Relaxed crystal structures

Li2NiGeO4 (P2/c), relaxed in r2SCAN:
{"group": "P2/c", "cell": {"a": 5.05, "b": 5.849, "c": 4.981, "beta": 109.44}, "sites": [["Ge", "2e", 0, 0.1303, 0.25], ["Ni", "2e", 0, 0.6229, 0.25], ["Li", "2f", 0.5, 0.3918, 0.25], ["Li", "2f", 0.5, 0.8664, 0.25], ["O", "4g", 0.7827, 0.1081, 0.5009], ["O", "4g", 0.7681, 0.644, 0.5236]]}

Ni2Be3Ge (P-3m1), relaxed in r2SCAN:
{"group": "P-3m1", "cell": {"a": 3.78, "c": 4.74}, "sites": [["Ge", "1a", 0, 0, 0], ["Be", "1b", 0, 0, 0.5], ["Ni", "2d", "1/3", "2/3", 0.1857], ["Be", "2d", "1/3", "2/3", 0.6524]]}

Li2NiGeO4 (P4122), relaxed in r2SCAN:
{"group": "P4_122", "cell": {"a": 5.829, "c": 8.173}, "sites": [["Ni", "4a", 0, 0.2536, 0], ["Ge", "4b", 0.5, 0.2487, 0], ["Li", "4a", 0, 0.7673, 0], ["Li", "4b", 0.5, 0.7617, 0], ["O", "8d", 0.2684, 0.4883, 0.9846], ["O", "8d", 0.268, 0.0274, 0.0032]]}

Li11Ni5Ge4O17F3 (P-1), relaxed in r2SCAN:
{"group": "P-1", "cell": {"a": 5.029, "b": 6.382, "c": 11.184, "alpha": 96.24, "beta": 80.53, "gamma": 75.54}, "sites": [["Ni", "1a", 0, 0, 0], ["Ni", "2i", 0.0967, 0.6074, 0.1015], ["Ni", "2i", 0.4025, 0.402, 0.3957], ["Ge", "2i", 0.0552, 0.8036, 0.5503], ["Ge", "2i", 0.213, 0.1942, 0.1939], ["Li", "2i", 0.1557, 0.3921, 0.6494], ["Li", "2i", 0.2514, 0.002, 0.7551], ["Li", "2i", 0.2979, 0.7883, 0.2961], ["Li", "2i", 0.3527, 0.6101, 0.8468], ["Li", "2i", 0.4594, 0.1856, 0.952], ["Li", "1f", 0.5, 0, 0.5], ["O", "1g", 0, 0.5, 0.5], ["O", "2i", 0.0516, 0.3024, 0.06], ["O", "2i", 0.092, 0.0953, 0.5841], ["O", "2i", 0.1461, 0.918, 0.1501], ["O", "2i", 0.1729, 0.7148, 0.6921], ["O", "2i", 0.2409, 0.4811, 0.2425], ["O", "2i", 0.3102, 0.1162, 0.3466], ["O", "2i", 0.4238, 0.8958, 0.8909], ["O", "2i", 0.4184, 0.703, 0.4602], ["F", "2i", 0.3032, 0.302, 0.7963], ["F", "1e", 0.5, 0.5, 0]]}

Li13Ni6Ge5O21F3 (Cm), relaxed in r2SCAN:
{"group": "Cm", "cell": {"a": 5.005, "b": 8.641, "c": 19.139, "beta": 95.33}, "sites": [["F", "2a", 0.3333, 0, 0], ["F", "4b", 0.3333, 0.3329, -0.0002], ["Li", "2a", 0.026, 0, 0.0616], ["Li", "4b", 0.0194, 0.336, 0.0615], ["O", "2a", 0.7401, 0, 0.129], ["O", "4b", 0.6969, 0.3185, 0.1293], ["Li", "2a", 0.3977, 0, 0.1862], ["Ge", "4b", 0.3979, 0.3334, 0.1852], ["O", "2a", 0.0532, 0, 0.2393], ["O", "4b", 0.0995, 0.3183, 0.2403], ["Li", "2a", 0.7696, 0, 0.311], ["Li", "4b", 0.7822, 0.3332, 0.3111], ["O", "2a", 0.4472, 0, 0.3773], ["O", "4b", 0.4794, 0.3435, 0.3782], ["Ge", "2a", 0.1538, 0, 0.4309], ["Ni", "4b", 0.1557, 0.3336, 0.4334], ["O", "2a", 0.8677, 0, 0.4944], ["O", "4b", 0.8326, 0.3451, 0.4947], ["Ni", "2a", 0.5323, 0, 0.5662], ["Ni", "4b", 0.5378, 0.3327, 0.566], ["O", "2a", 0.2175, 0, 0.6258], ["O", "4b", 0.2269, 0.3363, 0.6242], ["Ni", "2a", 0.9134, 0, 0.6872], ["Li", "4b", 0.9119, 0.3331, 0.6817], ["O", "2a", 0.6215, 0, 0.7593], ["O", "4b", 0.5658, 0.3204, 0.7605], ["Li", "2a", 0.2715, 0, 0.8154], ["Ge", "4b", 0.2718, 0.3326, 0.8161], ["O", "2a", 0.9262, 0, 0.8715], ["O", "4b", 0.9727, 0.3194, 0.8704], ["Li", "2a", 0.6454, 0, 0.942], ["Li", "4b", 0.6453, 0.3348, 0.9425]]}
